Relaxed structures: Pnma CaTiO3(001) on P-4m2 Ga2AsP(100) [zincblende (110)]

1 cell of CaTiO3(001) on 2 of Ga2AsP(100), with [100] along [001]; the film is strained by +2.7% and +2.1% in the plane and −1.7% along its normal. The learned potential PET-MAD placed the film on the substrate, for up to three pairs of terminations. DFT then relaxed up to 6 Å on each side of the interface, with the rest of the substrate held and the rest of the film rigid, and the same atoms of each slab alone.

The interface (12 As, 14 Ca, 24 Ga, 42 O, 12 P and 14 Ti atoms), relaxed in r2SCAN+rVV10:
118
Lattice="0 5.5611 0 -7.8245 0 0 0 0 56" pbc="T T F"
As -3.912 0.17 7.421
As 0 0.17 7.421
Ga -5.869 4.547 8.156
Ga -1.956 4.547 8.156
Ga -7.818 1.435 9.543
Ga -3.906 1.435 9.543
P -5.863 2.784 9.69
P -1.951 2.784 9.69
As -7.821 0.038 11.582
As -3.908 0.038 11.582
Ga -5.864 4.15 11.64
Ga -1.952 4.15 11.64
Ga -3.912 1.439 13.568
Ga 0 1.439 13.568
P -5.868 2.781 13.568
P -1.956 2.781 13.568
As -3.912 0 15.524
As 0 0 15.524
Ga -5.868 4.122 15.524
Ga -1.956 4.122 15.524
Ga -3.912 1.439 17.48
Ga 0 1.439 17.48
P -5.868 2.781 17.48
P -1.956 2.781 17.48
As -3.912 0 19.436
As 0 0 19.436
Ga -5.868 4.122 19.436
Ga -1.956 4.122 19.436
Ga -3.912 1.439 21.392
Ga 0 1.439 21.392
P -5.868 2.781 21.392
P -1.956 2.781 21.392
As -3.912 0 23.348
As 0 0 23.348
Ga -5.868 4.122 23.348
Ga -1.956 4.122 23.348
Ga -3.915 1.438 25.307
Ga -0.002 1.437 25.308
P -5.871 2.782 25.306
P -1.959 2.779 25.296
Ga -5.873 4.103 27.281
Ga -1.961 4.08 27.278
As -3.913 5.538 27.257
As -0.009 5.537 27.257
Ga -7.801 1.528 29.102
Ga -3.939 1.524 29.105
P -5.869 2.897 29.297
P -1.958 2.864 29.284
O -7.702 0.497 30.789
O -3.967 0.493 30.793
Ca -1.889 4.834 31.513
Ca -5.786 4.641 31.713
O -1.921 1.738 32.121
Ti -7.704 1.775 32.126
Ti -3.79 1.772 32.123
O -5.83 1.915 32.367
O -3.712 3.679 32.721
O -0.127 3.663 32.717
O -3.755 0.724 33.61
O -0.064 0.723 33.594
O -5.838 4.609 34.188
Ti -7.684 4.479 34.443
Ca -1.874 1.928 34.517
Ti -3.807 4.484 34.473
Ca -5.801 1.416 34.672
O -1.932 4.404 34.793
O -7.525 2.884 35.537
O -4.118 2.888 35.543
O -7.494 0.089 36.085
O -4.151 0.086 36.089
O -1.899 1.591 36.752
Ti -7.768 1.707 37.13
Ti -3.856 1.707 37.13
Ca -5.816 4.229 37.068
Ca -1.897 4.747 37.193
O -5.815 1.82 37.505
O -3.557 3.332 38.215
O -0.246 3.323 38.219
O -0.241 0.542 38.675
O -3.555 0.55 38.68
O -5.815 4.597 39.391
Ca -1.895 1.966 39.705
Ca -5.814 1.448 39.829
Ti -7.769 4.487 39.767
Ti -3.856 4.488 39.766
O -1.899 4.375 40.143
O -7.471 2.87 40.856
O -4.157 2.864 40.853
O -7.472 0.09 41.311
O -4.161 0.084 41.315
O -1.899 1.591 42.025
Ca -5.816 4.229 42.341
Ti -7.768 1.707 42.403
Ti -3.856 1.707 42.403
Ca -1.897 4.747 42.466
O -5.815 1.82 42.779
O -3.557 3.332 43.488
O -0.246 3.323 43.492
O -3.559 0.55 43.959
O -0.247 0.542 43.956
O -5.82 4.626 44.698
Ca -1.895 1.994 44.962
Ca -5.807 1.465 45.076
Ti -7.754 4.559 45.063
Ti -3.83 4.561 45.069
O -1.907 4.341 45.395
O -7.534 2.757 46.013
O -4.093 2.759 46.013
O -7.597 5.527 46.644
O -4.032 5.533 46.644
O -1.899 1.538 47.577
Ti -7.728 1.982 47.633
Ti -3.892 1.983 47.631
Ca -1.895 4.686 47.674
Ca -5.809 4.61 47.853
O -5.813 1.524 47.963
O -3.793 3.454 48.571
O 0 3.456 48.57

The strained slab of Pnma CaTiO3(001) alone (14 Ca, 42 O and 14 Ti atoms), relaxed in r2SCAN+rVV10:
70
Lattice="0 5.5611 0 -7.8245 0 0 0 0 30.72" pbc="T T F"
O -7.711 5.549 6.556
O -3.913 5.551 6.558
O -1.902 1.911 7.195
Ca -1.899 4.389 7.293
Ti -7.807 1.453 7.506
Ti -3.819 1.455 7.509
Ca -5.805 4.306 7.465
O -5.813 1.881 7.572
O -3.701 3.463 8.476
O -0.108 3.458 8.474
O -3.626 0.668 9.123
O -0.183 0.664 9.118
O -5.825 4.652 9.742
Ca -1.891 1.964 10.05
Ti -7.723 4.423 10.062
Ti -3.83 4.423 10.08
Ca -5.806 1.43 10.16
O -1.916 4.357 10.42
O -7.471 2.869 11.152
O -4.162 2.87 11.155
O -7.48 0.087 11.657
O -4.156 0.088 11.657
O -1.899 1.572 12.34
Ti -7.767 1.688 12.718
Ti -3.855 1.688 12.718
Ca -5.816 4.21 12.655
Ca -1.897 4.728 12.781
O -5.815 1.8 13.093
O -3.557 3.312 13.802
O -0.245 3.304 13.807
O -3.555 0.531 14.268
O -0.241 0.523 14.263
O -5.815 4.578 14.979
Ca -1.895 1.946 15.293
Ca -5.814 1.429 15.417
Ti -7.768 4.468 15.355
Ti -3.856 4.469 15.354
O -1.899 4.356 15.731
O -4.156 2.844 16.441
O -7.471 2.85 16.444
O -7.472 0.071 16.899
O -4.161 0.065 16.903
O -1.899 1.572 17.613
Ca -5.816 4.21 17.928
Ti -7.767 1.688 17.991
Ti -3.855 1.688 17.991
Ca -1.897 4.728 18.054
O -5.815 1.8 18.366
O -3.557 3.312 19.076
O -0.245 3.304 19.08
O -3.559 0.53 19.547
O -0.247 0.523 19.544
O -5.819 4.606 20.286
Ca -1.894 1.975 20.55
Ca -5.807 1.445 20.664
Ti -7.754 4.54 20.651
Ti -3.829 4.541 20.657
O -1.907 4.322 20.982
O -7.534 2.737 21.601
O -4.092 2.739 21.601
O -7.596 5.508 22.232
O -4.032 5.513 22.232
O -1.899 1.519 23.165
Ti -7.728 1.963 23.221
Ti -3.892 1.963 23.219
Ca -1.895 4.666 23.262
Ca -5.809 4.591 23.441
O -5.813 1.504 23.551
O -3.793 3.435 24.159
O 0.001 3.437 24.158

The interface (12 As, 14 Ca, 24 Ga, 42 O, 12 P and 14 Ti atoms), relaxed in r2SCAN+rVV10:
118
Lattice="0 5.5611 0 -7.8245 0 0 0 0 56" pbc="T T F"
P -5.868 2.947 7.489
P -1.956 2.947 7.489
Ga -3.914 1.808 8.03
Ga -0.001 1.808 8.03
Ga -5.863 4.116 9.556
Ga -1.951 4.116 9.556
As -7.82 5.553 9.6
As -3.908 5.553 9.6
Ga -7.823 1.444 11.571
Ga -3.91 1.444 11.571
P -5.867 2.796 11.557
P -1.955 2.796 11.557
As -3.912 0 13.518
As 0 0 13.518
Ga -5.868 4.122 13.518
Ga -1.956 4.122 13.518
Ga -3.912 1.439 15.474
Ga 0 1.439 15.474
P -5.868 2.781 15.474
P -1.956 2.781 15.474
As -3.912 0 17.43
As 0 0 17.43
Ga -5.868 4.122 17.43
Ga -1.956 4.122 17.43
Ga -3.912 1.439 19.386
Ga 0 1.439 19.386
P -5.868 2.781 19.386
P -1.956 2.781 19.386
As -3.912 0 21.342
As 0 0 21.342
Ga -5.868 4.122 21.342
Ga -1.956 4.122 21.342
Ga -3.912 1.439 23.298
Ga 0 1.439 23.298
P -5.868 2.781 23.298
P -1.956 2.781 23.298
Ga -5.867 4.132 25.243
Ga -1.96 4.132 25.243
As -3.914 0.012 25.272
As -0.002 0.006 25.258
Ga -0.004 1.411 27.247
P -5.872 2.764 27.181
P -1.959 2.764 27.181
Ga -3.916 1.422 27.267
Ga -5.86 4.231 29.003
Ga -1.969 4.228 29.005
As -3.914 0.116 29.313
As -0.003 0.11 29.282
O -5.787 3.218 30.703
O -1.979 3.216 30.707
Ca -7.758 2.023 31.577
Ca -3.83 1.933 31.696
Ti -5.752 4.498 32.044
Ti -1.835 4.503 32.04
O -7.798 4.492 32.076
O -3.883 4.504 32.31
O -5.957 0.807 32.666
O -1.809 0.827 32.669
O -5.969 3.413 33.509
O -1.786 3.421 33.526
O -3.886 1.776 34.157
Ti -5.741 1.635 34.391
Ti -1.87 1.64 34.417
Ca -7.752 4.635 34.459
Ca -3.853 4.132 34.613
O -7.806 1.542 34.715
O -5.574 0.032 35.48
O -2.171 0.037 35.487
O -5.554 2.805 36.027
O -2.193 2.803 36.03
O -7.776 4.309 36.695
Ca -3.868 1.386 37.01
Ca -7.774 1.904 37.135
Ti -5.82 4.425 37.072
Ti -1.908 4.425 37.072
O -3.867 4.537 37.448
O -6.122 0.48 38.162
O -1.609 0.488 38.157
O -6.118 3.26 38.618
O -1.607 3.268 38.622
O -3.867 1.754 39.333
Ca -7.772 4.684 39.648
Ti -5.821 1.644 39.71
Ti -1.909 1.645 39.709
Ca -3.866 4.166 39.772
O -7.776 1.532 40.086
O -5.523 0.026 40.798
O -2.209 0.021 40.795
O -5.524 2.808 41.254
O -2.213 2.802 41.258
O -7.776 4.309 41.968
Ca -3.868 1.386 42.283
Ti -5.82 4.425 42.345
Ti -1.908 4.425 42.345
Ca -7.774 1.904 42.408
O -3.867 4.537 42.721
O -6.122 0.48 43.435
O -1.609 0.488 43.43
O -6.124 3.26 43.898
O -1.611 3.268 43.902
O -3.872 1.782 44.64
Ca -7.771 4.712 44.904
Ti -5.806 1.716 45.005
Ti -1.882 1.717 45.011
Ca -3.859 4.183 45.019
O -7.784 1.498 45.337
O -5.586 5.475 45.956
O -2.145 5.477 45.955
O -5.649 2.684 46.586
O -2.084 2.689 46.587
O -7.776 4.256 47.52
Ca -7.772 1.842 47.616
Ti -5.78 4.7 47.576
Ti -1.944 4.701 47.574
Ca -3.861 1.767 47.795
O -3.865 4.242 47.905
O -5.876 0.613 48.513
O -1.846 0.611 48.513
